Relaxed point defects in SnMg31O32 (Pm-3m)

Each is one defect in a periodic cell, named by the atoms that it adds and removes. Nearby atoms may have rearranged, and its site needn't be the most stable one. Unless it was free, the lattice is the bulk crystal's, which may come from another functional.

One interstitial Sn atom (Mg62O64Sn3, charge +2), loosely relaxed in r2SCAN:
129
Lattice="8.4943 8.4943 0 8.4943 0 -8.4943 0 8.4943 -8.4943" pbc="T T T"
Mg 12.777 12.776 -16.972
O 12.753 12.709 -14.854
O 14.883 14.858 -14.855
Mg 8.496 6.313 -14.802
Mg 6.337 8.478 -14.782
Mg 10.651 12.781 -14.832
Mg 12.765 14.857 -14.848
O 8.5 8.461 -14.722
O 10.708 10.527 -14.659
O 8.507 6.325 -12.734
O 6.353 8.475 -12.727
Mg 8.496 8.474 -12.732
O 10.667 8.454 -12.693
Mg 6.377 10.596 -12.711
O 8.503 10.622 -12.726
Mg 10.642 10.599 -12.656
O 12.778 10.606 -12.7
Mg 8.514 12.73 -12.703
O 10.643 12.729 -12.727
Mg 12.751 12.736 -12.717
O 14.869 12.724 -12.738
Mg 10.646 14.84 -12.734
O 12.754 14.845 -12.73
Mg 14.871 14.84 -12.73
Mg 12.753 16.969 -12.739
O 8.49 8.455 -10.789
O 8.526 4.199 -10.672
Mg 8.502 6.317 -10.651
Mg 6.373 8.47 -10.662
Mg 4.291 10.603 -10.665
Mg 8.508 14.819 -10.66
O 6.381 6.346 -10.615
O 10.655 6.396 -10.64
O 4.245 8.496 -10.61
Mg 10.679 8.48 -10.627
O 12.784 8.48 -10.623
O 6.388 10.595 -10.601
Mg 8.506 10.641 -10.633
O 10.627 10.596 -10.598
Mg 12.751 10.606 -10.613
O 14.848 10.585 -10.643
Mg 6.397 12.73 -10.607
O 8.51 12.748 -10.623
Mg 10.633 12.729 -10.615
O 12.744 12.72 -10.619
Mg 14.851 12.727 -10.621
Mg 12.752 14.821 -10.623
O 10.626 14.861 -10.605
Mg 9.604 3.195 -9.434
Sn 8.483 0.039 -8.487
O 6.233 4.294 -8.453
O 10.694 4.444 -8.521
O 8.454 6.242 -8.486
O 4.298 6.277 -8.485
Mg 6.318 6.337 -8.496
Mg 10.694 6.402 -8.488
O 12.803 6.359 -8.486
Mg 4.421 8.3 -8.486
O 6.317 8.426 -8.482
Sn 8.546 8.491 -8.502
O 10.878 8.469 -8.487
Mg 12.812 8.483 -8.476
O 14.827 8.48 -8.475
Mg 10.662 10.63 -8.492
O 12.754 10.623 -8.486
Mg 6.437 10.653 -8.483
Mg 14.761 10.681 -8.474
O 8.5 10.835 -8.491
O 6.365 12.748 -8.485
O 10.648 12.736 -8.486
Mg 12.726 12.724 -8.483
Mg 8.509 12.781 -8.488
Mg 6.355 14.809 -8.475
O 8.5 14.81 -8.475
Mg 10.694 14.757 -8.471
O 8.177 2.51 -8.413
O 4.438 10.557 -8.421
O 2.519 8.186 -8.314
Sn 2.421 10.205 -8.2
Mg 8.123 4.416 -8.145
Mg 2.137 4.229 -6.365
O 10.633 6.372 -6.356
O 6.412 10.599 -6.363
Mg 8.507 10.645 -6.372
O 10.627 10.595 -6.385
Mg 12.743 10.593 -6.354
Mg 6.393 12.743 -6.362
O 8.505 12.749 -6.355
O 6.351 2.11 -6.322
Mg 8.437 2.159 -6.288
O 4.244 4.22 -6.341
Mg 6.284 4.226 -6.266
O 8.505 4.257 -6.256
O 2.135 6.315 -6.326
Mg 4.274 6.325 -6.34
O 6.391 6.334 -6.346
Mg 8.518 6.367 -6.269
O 4.299 8.472 -6.302
Mg 6.379 8.457 -6.31
Mg 10.683 8.475 -6.349
O 12.774 8.48 -6.338
Mg 2.197 8.322 -6.181
O 8.495 8.445 -6.216
Mg 4.393 10.61 -6.224
Mg 4.298 4.223 -4.276
O 2.165 4.264 -4.304
Mg 2.138 6.372 -4.255
Mg 8.511 8.425 -4.288
O 10.653 8.47 -4.261
Mg 6.356 10.612 -4.282
O 8.47 10.616 -4.343
Mg 10.627 10.607 -4.325
Mg 8.502 12.732 -4.275
O 4.258 2.114 -4.241
O 6.374 4.228 -4.217
O 4.271 6.338 -4.222
Mg 6.387 6.345 -4.227
O 8.513 6.327 -4.229
Mg 4.284 8.466 -4.212
O 6.365 8.472 -4.243
Mg 2.366 4.453 -2.377
Mg 8.306 10.442 -2.435
O 2.03 2.19 -2.343
O 8.459 8.441 -2.326
Mg 10.654 8.449 -2.216
Mg 6.327 8.45 -2.179
O 4.299 4.226 -2.126
Mg 4.315 6.4 -2.107
O 6.396 6.363 -2.105

One interstitial Sn atom (Mg62O64Sn3, charge +1, atomic moments summing to 0.7 μB), loosely relaxed in r2SCAN:
129
Lattice="8.4943 8.4943 0 8.4943 0 -8.4943 0 8.4943 -8.4943" pbc="T T T"
Mg 12.742 12.736 -16.972
Sn 8.546 8.515 -16.946
Mg 12.772 14.849 -14.854
O 14.89 14.852 -14.856
Mg 8.49 6.319 -14.797
Mg 6.361 8.484 -14.786
Mg 8.475 10.681 -14.762
O 12.767 12.723 -14.847
Mg 10.633 12.779 -14.827
Mg 12.835 10.627 -14.721
Mg 10.639 8.334 -14.57
O 8.465 8.439 -14.645
O 10.597 10.788 -14.523
Mg 4.288 8.474 -12.76
O 12.772 14.837 -12.752
O 8.516 6.308 -12.713
O 6.368 8.473 -12.733
Mg 8.471 8.491 -12.692
Mg 6.373 10.609 -12.709
O 8.472 10.635 -12.681
O 12.779 10.606 -12.687
Mg 8.505 12.742 -12.703
Mg 12.742 12.738 -12.718
O 14.884 12.72 -12.726
O 10.634 12.764 -12.691
Mg 10.644 14.827 -12.747
Mg 14.876 14.837 -12.728
O 10.659 8.467 -12.641
Mg 10.622 10.642 -12.611
O 8.482 8.451 -10.756
O 4.335 8.481 -10.712
Mg 6.371 8.474 -10.675
Mg 8.522 14.817 -10.667
O 10.622 14.778 -10.7
O 8.595 4.163 -10.61
O 6.398 6.327 -10.616
Mg 8.505 6.315 -10.636
O 10.648 6.4 -10.631
Mg 10.68 8.484 -10.599
O 12.788 8.484 -10.611
Mg 4.263 10.593 -10.645
O 6.389 10.607 -10.601
O 10.624 10.603 -10.575
Mg 12.762 10.609 -10.601
O 14.856 10.592 -10.637
Mg 8.488 10.659 -10.614
Mg 6.381 12.733 -10.605
O 8.494 12.75 -10.616
Mg 10.63 12.735 -10.623
O 12.755 12.712 -10.616
Mg 14.85 12.723 -10.612
Mg 12.743 14.824 -10.646
Mg 9.74 3.056 -9.36
O 2.517 8.071 -8.904
Mg 4.392 8.283 -8.561
Mg 6.293 2.176 -8.463
O 6.266 4.287 -8.465
O 10.663 4.449 -8.496
O 4.316 6.257 -8.477
Mg 6.326 6.328 -8.49
O 8.444 6.269 -8.487
Mg 10.697 6.401 -8.478
O 12.799 6.354 -8.484
O 6.302 8.421 -8.485
Sn 8.526 8.498 -8.484
O 10.885 8.469 -8.483
Mg 12.822 8.482 -8.47
O 14.834 8.479 -8.477
O 4.435 10.577 -8.484
Mg 10.66 10.633 -8.484
O 12.765 10.627 -8.481
Mg 6.413 10.659 -8.486
O 8.485 10.846 -8.481
O 10.651 12.73 -8.486
Mg 12.744 12.721 -8.485
O 6.358 12.755 -8.484
Mg 8.496 12.784 -8.491
Mg 10.696 14.738 -8.526
Mg 6.355 14.813 -8.479
O 8.503 14.795 -8.49
O 8.199 2.478 -8.421
Mg 8.2 4.402 -8.23
Sn 2.409 9.992 -8.046
Mg 4.263 2.108 -6.355
Mg 2.136 4.24 -6.375
O 2.13 6.352 -6.355
O 10.627 6.378 -6.356
Mg 10.683 8.474 -6.353
O 6.39 10.6 -6.357
Mg 8.495 10.646 -6.367
O 10.624 10.601 -6.387
Mg 6.382 12.742 -6.366
O 8.503 12.752 -6.351
O 6.359 2.118 -6.322
O 4.245 4.229 -6.347
Mg 6.314 4.239 -6.289
O 8.459 4.294 -6.275
Mg 4.271 6.334 -6.35
O 6.377 6.352 -6.343
Mg 8.497 6.366 -6.275
O 4.287 8.441 -6.288
Mg 6.357 8.462 -6.309
O 12.785 8.483 -6.344
O 8.477 8.454 -6.197
O 4.264 2.125 -4.26
Mg 4.294 4.228 -4.272
O 2.158 4.276 -4.315
Mg 8.505 8.434 -4.265
O 10.659 8.469 -4.288
Mg 6.352 10.611 -4.274
O 8.47 10.622 -4.328
Mg 10.64 10.609 -4.333
Mg 8.506 12.726 -4.268
O 6.365 4.243 -4.218
O 4.258 6.347 -4.22
O 8.491 6.343 -4.232
Mg 2.139 6.369 -4.24
Mg 6.377 6.353 -4.228
Mg 4.285 8.474 -4.194
O 6.363 8.48 -4.228
O 2.08 2.177 -2.366
Mg 2.311 4.442 -2.368
Mg 8.324 10.484 -2.401
Mg 10.695 8.44 -2.276
O 8.477 8.46 -2.284
Mg 6.344 8.455 -2.154
O 4.274 4.243 -2.133
Mg 4.306 6.39 -2.1
O 6.392 6.367 -2.106

O in place of one Mg atom (Mg61O65Sn2, charge +2), loosely relaxed in r2SCAN:
128
Lattice="8.4943 8.4943 0 8.4943 0 -8.4943 0 8.4943 -8.4943" pbc="T T T"
O 8.456 8.494 -14.885
O 10.605 10.609 -14.866
O 14.867 14.876 -14.861
Mg 8.501 6.324 -14.807
Mg 6.336 8.495 -14.798
Mg 8.495 10.665 -14.805
Mg 10.633 12.731 -14.849
Mg 14.854 12.732 -14.848
O 12.743 12.764 -14.84
Mg 12.743 14.839 -14.838
Mg 8.498 4.246 -12.733
Mg 6.36 6.365 -12.713
O 8.493 6.38 -12.731
O 6.392 8.488 -12.741
Mg 8.486 8.494 -12.728
O 10.587 8.494 -12.728
Mg 12.743 8.493 -12.732
O 8.492 10.608 -12.731
Mg 10.633 10.615 -12.746
O 12.743 10.614 -12.724
Mg 14.853 10.615 -12.745
Mg 8.494 12.74 -12.734
O 10.61 12.734 -12.733
Mg 12.743 12.714 -12.746
O 14.877 12.735 -12.732
Mg 10.631 14.858 -12.712
O 12.743 14.874 -12.71
O 4.255 8.922 -11.008
Mg 8.483 6.324 -10.654
Mg 10.664 8.493 -10.676
Mg 8.482 10.664 -10.654
Mg 8.509 14.818 -10.655
Mg 6.378 4.229 -10.609
O 8.495 4.247 -10.599
Mg 10.613 4.263 -10.611
O 6.393 6.35 -10.604
O 10.608 6.388 -10.598
Mg 2.288 8.49 -10.564
Mg 6.212 8.492 -10.566
O 8.517 8.493 -10.57
O 12.742 8.493 -10.594
O 6.399 10.644 -10.584
O 10.607 10.597 -10.599
Mg 12.742 10.618 -10.632
O 14.877 10.597 -10.599
O 8.496 12.742 -10.599
Mg 10.613 12.724 -10.609
O 12.743 12.678 -10.618
Mg 12.743 14.692 -10.555
O 10.597 14.842 -10.604
O 4.241 7.996 -9.822
O 8.457 2.089 -8.48
Mg 6.328 2.18 -8.483
O 6.407 4.225 -8.485
Mg 8.492 4.249 -8.48
O 10.589 4.265 -8.48
Mg 12.743 4.287 -8.461
Mg 10.666 6.312 -8.483
Mg 2.273 6.382 -8.487
Mg 6.223 6.384 -8.487
O 8.533 6.407 -8.483
O 12.743 6.393 -8.482
O 1.963 8.504 -8.458
O 6.533 8.507 -8.462
Sn 8.523 8.493 -8.481
O 10.597 8.491 -8.484
Mg 12.743 8.492 -8.489
O 14.888 8.494 -8.487
Sn 16.962 8.494 -8.48
Mg 2.245 10.619 -8.482
Mg 6.253 10.622 -8.482
O 8.531 10.583 -8.48
O 12.742 10.587 -8.484
Mg 10.663 10.674 -8.483
O 4.249 10.803 -8.486
Mg 8.499 12.743 -8.48
O 10.584 12.719 -8.484
Mg 12.743 12.675 -8.453
O 6.403 12.759 -8.479
Mg 6.325 14.806 -8.483
O 8.462 14.901 -8.482
O 4.248 6.114 -8.417
O 6.379 2.109 -6.373
O 8.497 4.248 -6.367
Mg 2.142 4.257 -6.358
Mg 6.355 4.258 -6.359
O 2.106 6.382 -6.369
Mg 4.248 6.409 -6.402
O 6.392 6.383 -6.37
O 10.62 6.381 -6.366
Mg 2.244 8.492 -6.367
Mg 6.254 8.493 -6.368
O 8.538 8.495 -6.389
O 12.744 8.489 -6.398
Mg 4.249 10.562 -6.419
O 6.387 10.61 -6.371
O 10.613 10.602 -6.372
O 8.495 12.742 -6.366
Mg 4.249 2.152 -6.346
O 4.248 4.22 -6.344
Mg 8.491 6.324 -6.314
Mg 10.657 8.494 -6.303
Mg 8.496 10.666 -6.31
O 4.25 8.492 -6.224
Mg 12.743 8.487 -4.375
O 4.249 2.175 -4.289
Mg 4.249 4.27 -4.26
Mg 2.137 6.371 -4.251
Mg 6.36 6.371 -4.252
Mg 2.155 2.129 -4.217
Mg 6.343 2.13 -4.218
O 2.109 4.257 -4.236
O 6.389 4.257 -4.236
O 4.249 6.372 -4.229
O 8.498 6.38 -4.238
O 6.405 8.494 -4.235
Mg 8.506 8.494 -4.231
O 10.601 8.488 -4.244
O 8.5 10.607 -4.235
Mg 0.015 2.169 -2.159
Mg 6.327 8.493 -2.183
O 2.1 2.147 -2.088
Mg 4.249 2.298 -2.057
O 4.249 4.309 -2.122
Mg 6.379 4.264 -2.117
Mg 4.249 6.367 -2.137
O 6.384 6.389 -2.104
O 8.472 8.492 -2.075

O in place of one Mg atom (Mg61O65Sn2, charge +4), loosely relaxed in r2SCAN:
128
Lattice="8.4943 8.4943 0 8.4943 0 -8.4943 0 8.4943 -8.4943" pbc="T T T"
Sn 8.503 8.534 -16.943
Mg 10.635 10.66 -16.934
O 8.48 8.324 -14.905
O 10.755 10.599 -14.883
Mg 10.616 12.655 -14.866
O 12.75 12.746 -14.877
Mg 14.849 12.737 -14.857
Mg 12.734 14.828 -14.859
O 14.859 14.839 -14.877
Mg 10.636 8.546 -14.823
Mg 14.86 16.878 -14.82
O 6.388 8.516 -12.759
Mg 8.5 8.484 -12.82
O 10.597 8.492 -12.751
Mg 10.622 10.618 -12.832
O 10.586 12.726 -12.757
Mg 12.737 12.728 -12.756
O 8.49 6.374 -12.74
O 12.751 10.607 -12.737
Mg 14.849 10.627 -12.745
O 14.873 12.737 -12.746
Mg 10.625 14.842 -12.75
Mg 14.856 14.834 -12.742
O 12.74 14.869 -12.749
Mg 12.744 16.982 -12.744
Mg 6.333 10.637 -12.621
O 8.485 10.551 -12.641
Mg 8.5 6.312 -10.675
Mg 6.321 8.483 -10.669
Mg 10.662 8.496 -10.688
Mg 12.735 10.625 -10.656
Mg 8.498 14.822 -10.66
O 8.49 4.249 -10.611
O 6.379 6.375 -10.613
O 10.606 6.381 -10.608
O 4.251 8.49 -10.61
O 8.49 8.498 -10.579
O 12.737 8.498 -10.601
O 6.375 10.609 -10.586
O 10.595 10.605 -10.611
O 14.858 10.606 -10.642
Mg 8.489 10.675 -10.591
O 8.488 12.736 -10.605
Mg 10.624 12.735 -10.643
O 12.74 12.734 -10.614
Mg 14.856 12.74 -10.648
Mg 12.735 14.849 -10.633
O 10.614 14.864 -10.619
O 8.476 2.081 -8.661
Mg 14.859 10.661 -8.602
O 6.39 4.227 -8.471
Mg 8.501 4.17 -8.494
O 10.597 4.238 -8.498
Mg 6.321 6.319 -8.506
Mg 10.664 6.302 -8.492
O 4.251 6.379 -8.5
O 8.493 6.418 -8.495
O 12.739 6.389 -8.492
O 2.093 8.487 -8.499
Mg 4.239 8.497 -8.492
O 6.412 8.494 -8.498
Sn 8.496 8.499 -8.5
O 10.585 8.502 -8.487
Mg 12.753 8.493 -8.495
O 14.896 8.502 -8.489
O 4.257 10.598 -8.51
O 8.493 10.584 -8.487
O 12.771 10.603 -8.462
Mg 6.308 10.67 -8.489
Mg 10.67 10.671 -8.498
Mg 4.239 12.731 -8.491
O 6.388 12.739 -8.497
O 10.608 12.732 -8.496
Mg 12.746 12.74 -8.5
Mg 8.494 12.759 -8.494
Mg 6.324 14.806 -8.502
Mg 10.665 14.815 -8.498
O 8.493 14.9 -8.521
O 6.45 2.068 -6.396
O 4.27 4.231 -6.376
Mg 2.129 4.259 -6.361
Mg 6.349 4.366 -6.351
O 8.496 4.37 -6.436
O 2.131 6.358 -6.385
Mg 4.227 6.384 -6.364
O 6.377 6.406 -6.382
O 10.6 6.384 -6.384
O 4.258 8.478 -6.391
O 8.497 8.503 -6.409
O 12.773 8.527 -6.386
Mg 4.263 10.621 -6.368
O 6.385 10.605 -6.383
O 10.6 10.609 -6.38
O 8.496 12.733 -6.391
Mg 8.494 6.397 -6.314
Mg 6.308 8.501 -6.319
Mg 10.674 8.491 -6.317
Mg 12.64 10.64 -6.347
Mg 8.49 10.671 -6.317
Mg 8.51 14.788 -6.332
O 7.723 2.573 -5.901
O 4.264 2.119 -4.26
O 2.12 4.242 -4.252
Mg 8.485 4.247 -4.26
Mg 2.132 6.362 -4.256
Mg 4.24 8.498 -4.259
O 6.389 8.493 -4.25
O 10.606 8.494 -4.255
O 8.496 10.598 -4.254
Mg 2.128 2.134 -4.234
Mg 0.001 4.247 -4.246
Mg 4.24 4.26 -4.236
O 6.367 4.253 -4.241
O 4.245 6.38 -4.247
Mg 6.353 6.376 -4.232
O 8.489 6.389 -4.25
Mg 8.494 8.496 -4.229
Mg 6.323 8.488 -2.183
Mg 10.664 8.49 -2.173
Mg 8.507 10.658 -2.198
O 2.127 2.109 -2.132
Mg 4.222 2.131 -2.109
Mg 2.131 4.239 -2.131
O 4.245 4.248 -2.115
Mg 6.352 4.264 -2.12
Mg 4.237 6.364 -2.131
O 6.371 6.381 -2.114
O 8.49 8.469 -2.087

O in place of one Mg atom (Mg61O65Sn2, charge -2), loosely relaxed in r2SCAN:
128
Lattice="8.4943 8.4943 0 8.4943 0 -8.4943 0 8.4943 -8.4943" pbc="T T T"
Mg 12.745 12.748 -16.961
Mg 10.705 10.683 -16.794
O 9.433 9.881 -15.606
O 12.834 12.815 -14.871
Mg 14.861 12.769 -14.859
Mg 12.729 14.847 -14.851
O 14.775 14.797 -14.875
O 8.156 8.097 -14.761
Mg 10.7 8.687 -14.806
Mg 10.569 12.707 -14.817
O 11.112 10.863 -14.621
Mg 8.466 8.589 -12.87
Mg 10.599 6.386 -12.76
O 10.628 8.509 -12.765
Mg 10.567 10.669 -12.779
Mg 12.73 12.724 -12.761
Mg 14.863 14.866 -12.762
Mg 8.492 4.255 -12.736
O 8.495 6.298 -12.731
O 6.295 8.503 -12.727
Mg 12.746 8.524 -12.737
O 12.833 10.614 -12.672
Mg 14.86 10.625 -12.716
O 14.873 12.736 -12.748
O 10.609 12.796 -12.69
Mg 10.608 14.857 -12.724
O 12.725 14.871 -12.729
O 8.482 10.649 -12.605
O 8.486 8.459 -10.815
O 8.495 4.261 -10.692
Mg 8.484 6.313 -10.678
Mg 6.327 8.496 -10.677
Mg 10.634 8.497 -10.681
O 14.775 10.611 -10.689
Mg 10.599 4.229 -10.605
O 6.359 6.369 -10.621
O 10.618 6.37 -10.62
Mg 2.15 8.5 -10.625
O 4.239 8.496 -10.644
O 12.739 8.481 -10.625
Mg 14.828 8.52 -10.636
O 6.364 10.621 -10.599
O 10.617 10.621 -10.604
Mg 12.73 10.634 -10.64
Mg 8.487 10.668 -10.636
Mg 14.863 12.722 -10.618
O 8.482 12.788 -10.602
Mg 10.608 12.761 -10.629
O 12.724 12.756 -10.614
O 10.609 14.861 -10.625
Mg 12.736 14.858 -10.627
O 8.15 2.23 -8.897
O 2.218 8.367 -8.623
Mg 6.267 2.2 -8.466
O 10.627 4.228 -8.482
Mg 4.227 4.267 -8.49
O 6.294 4.266 -8.487
O 8.486 6.175 -8.532
O 4.239 6.347 -8.495
Mg 6.326 6.314 -8.493
Mg 10.634 6.311 -8.494
Mg 2.15 6.367 -8.491
O 12.739 6.365 -8.51
Mg 14.828 6.356 -8.472
Mg 4.214 8.483 -8.508
O 6.187 8.483 -8.507
Sn 8.485 8.456 -8.535
O 10.782 8.489 -8.504
Mg 12.753 8.491 -8.499
O 14.843 8.492 -8.5
O 4.28 10.637 -8.503
O 12.703 10.635 -8.511
Mg 6.354 10.656 -8.519
Mg 10.634 10.659 -8.509
O 8.5 10.821 -8.499
O 6.371 12.764 -8.505
Mg 8.487 12.8 -8.509
O 10.611 12.774 -8.491
O 8.48 14.923 -8.503
Mg 8.465 4.119 -8.401
Sn 8.47 0.216 -8.283
O 6.17 2.115 -6.382
Mg 6.425 4.173 -6.367
Mg 2.131 4.264 -6.366
O 4.211 4.263 -6.363
O 2.121 6.369 -6.372
Mg 4.24 6.372 -6.365
O 6.361 6.392 -6.369
O 10.615 6.386 -6.37
O 4.278 8.488 -6.354
O 12.704 8.481 -6.355
O 6.425 10.612 -6.379
O 10.596 10.615 -6.375
Mg 12.691 10.634 -6.358
O 8.495 12.739 -6.365
Mg 6.269 0.031 -6.298
O 8.482 4.384 -6.342
Mg 8.485 6.353 -6.323
Mg 6.352 8.472 -6.335
Mg 10.633 8.481 -6.334
Mg 8.498 10.641 -6.348
Mg 4.421 10.66 -6.33
Mg 8.479 14.756 -6.314
O 8.498 8.49 -6.171
Mg 6.425 2.129 -4.324
O 2.126 4.24 -4.257
Mg 4.244 4.245 -4.251
Mg 8.491 4.19 -4.307
O 8.495 10.625 -4.251
Mg 4.229 0.007 -4.23
Mg 2.131 2.131 -4.232
O 4.211 2.133 -4.235
O 6.353 4.253 -4.244
O 4.243 6.375 -4.242
Mg 6.369 6.361 -4.247
O 8.482 6.389 -4.204
O 6.373 8.485 -4.227
Mg 8.489 8.48 -4.191
O 10.614 8.5 -4.219
Mg 8.483 10.677 -2.234
O 2.124 2.124 -2.128
Mg 4.242 2.131 -2.124
Mg 6.369 4.249 -2.136
O 4.243 4.255 -2.122
Mg 4.238 6.368 -2.129
O 6.358 6.382 -2.115
Mg 8.488 6.366 -2.131
O 8.48 8.488 -2.07

O in place of one Mg atom (Mg61O65Sn2, charge -4), loosely relaxed in r2SCAN:
128
Lattice="8.4943 8.4943 0 8.4943 0 -8.4943 0 8.4943 -8.4943" pbc="T T T"
Mg 14.86 12.774 -14.86
Mg 12.731 14.859 -14.85
O 14.841 14.867 -14.851
Mg 16.976 14.879 -14.88
Mg 10.63 8.523 -14.822
O 10.822 10.608 -14.849
Mg 10.593 12.694 -14.836
O 12.789 12.753 -14.827
O 8.498 8.334 -14.664
Mg 8.48 8.561 -12.762
Mg 10.539 10.617 -12.815
O 14.831 12.734 -12.759
O 8.487 6.335 -12.747
Mg 6.374 6.37 -12.738
O 6.329 8.453 -12.694
O 10.652 8.488 -12.727
Mg 6.378 10.578 -12.744
O 12.761 10.623 -12.711
Mg 14.84 10.62 -12.736
Mg 8.51 12.703 -12.749
O 10.643 12.74 -12.704
Mg 12.734 12.742 -12.728
O 12.734 14.846 -12.718
Mg 10.603 14.865 -12.723
O 8.485 10.634 -12.589
O 8.417 4.28 -10.809
O 8.493 8.448 -10.772
Mg 8.491 6.267 -10.665
Mg 10.648 8.477 -10.665
Mg 4.301 10.613 -10.658
Mg 6.375 4.235 -10.591
Mg 4.234 6.371 -10.602
O 6.358 6.357 -10.599
O 10.612 6.358 -10.607
O 4.28 8.453 -10.628
Mg 6.332 8.455 -10.646
O 12.729 8.487 -10.641
Mg 14.876 8.502 -10.583
O 6.385 10.598 -10.591
O 10.598 10.608 -10.6
Mg 12.705 10.617 -10.622
O 14.83 10.616 -10.611
Mg 8.488 10.66 -10.625
O 12.714 12.742 -10.618
O 8.495 12.764 -10.618
Mg 10.602 12.761 -10.609
O 10.613 14.887 -10.596
Mg 10.501 4.048 -10.504
O 9.243 2.499 -9.204
O 6.23 4.244 -8.509
Mg 4.194 4.271 -8.451
O 8.493 6.086 -8.527
O 4.232 6.346 -8.481
Mg 10.656 6.283 -8.485
Mg 2.073 6.446 -8.476
O 12.767 6.361 -8.495
Mg 14.903 6.437 -8.472
Sn 8.481 8.398 -8.517
O 2.359 8.521 -8.461
Mg 4.28 8.459 -8.482
O 6.221 8.485 -8.489
O 10.76 8.478 -8.512
Mg 12.702 8.461 -8.464
O 14.624 8.506 -8.461
O 12.616 10.643 -8.505
O 4.356 10.654 -8.489
Mg 6.364 10.654 -8.498
Mg 10.597 10.654 -8.509
O 8.479 10.787 -8.492
Mg 4.312 12.784 -8.489
O 6.37 12.756 -8.484
Mg 8.485 12.781 -8.502
O 10.604 12.755 -8.493
O 8.486 14.729 -8.483
O 10.814 4.306 -8.407
Mg 6.339 6.249 -8.445
Mg 14.598 10.643 -8.372
Mg 2.391 10.665 -8.403
Mg 8.506 4.003 -8.28
Sn 8.468 0.718 -8.189
O 7.74 2.414 -7.419
Mg 6.664 3.816 -6.372
Mg 2.091 4.291 -6.369
O 4.128 4.253 -6.359
Mg 4.266 6.326 -6.356
O 2.127 6.377 -6.364
O 6.374 6.434 -6.365
O 10.622 6.392 -6.361
O 6.388 10.614 -6.37
O 10.549 10.595 -6.384
O 8.477 12.748 -6.358
Mg 6.325 0.068 -6.302
Mg 8.479 6.364 -6.303
Mg 10.621 8.448 -6.326
O 12.641 8.421 -6.333
O 4.28 8.477 -6.319
Mg 6.332 8.48 -6.318
Mg 4.306 10.62 -6.327
Mg 8.478 10.645 -6.349
Mg 12.564 10.626 -6.315
O 8.594 4.466 -6.232
O 8.478 8.497 -6.188
O 5.895 1.988 -6.143
O 2.105 4.241 -4.274
Mg 4.245 4.214 -4.259
Mg 6.383 6.333 -4.263
O 10.624 8.465 -4.267
O 8.47 10.643 -4.308
Mg 10.637 10.611 -4.265
Mg 8.485 12.765 -4.288
O 4.209 2.126 -4.213
O 6.382 4.224 -4.242
Mg 2.107 6.34 -4.237
O 4.251 6.35 -4.235
O 8.49 6.373 -4.193
Mg 4.249 8.482 -4.234
O 6.333 8.505 -4.235
Mg 8.489 8.465 -4.243
Mg 12.718 8.501 -4.239
O 2.37 2.047 -2.348
O 8.482 8.516 -2.332
Mg 8.44 10.618 -2.32
Mg 2.112 0.066 -2.102
O 4.297 4.253 -2.122
Mg 6.389 4.268 -2.132
Mg 4.241 6.339 -2.121
O 6.37 6.385 -2.114
Mg 8.492 6.444 -2.075
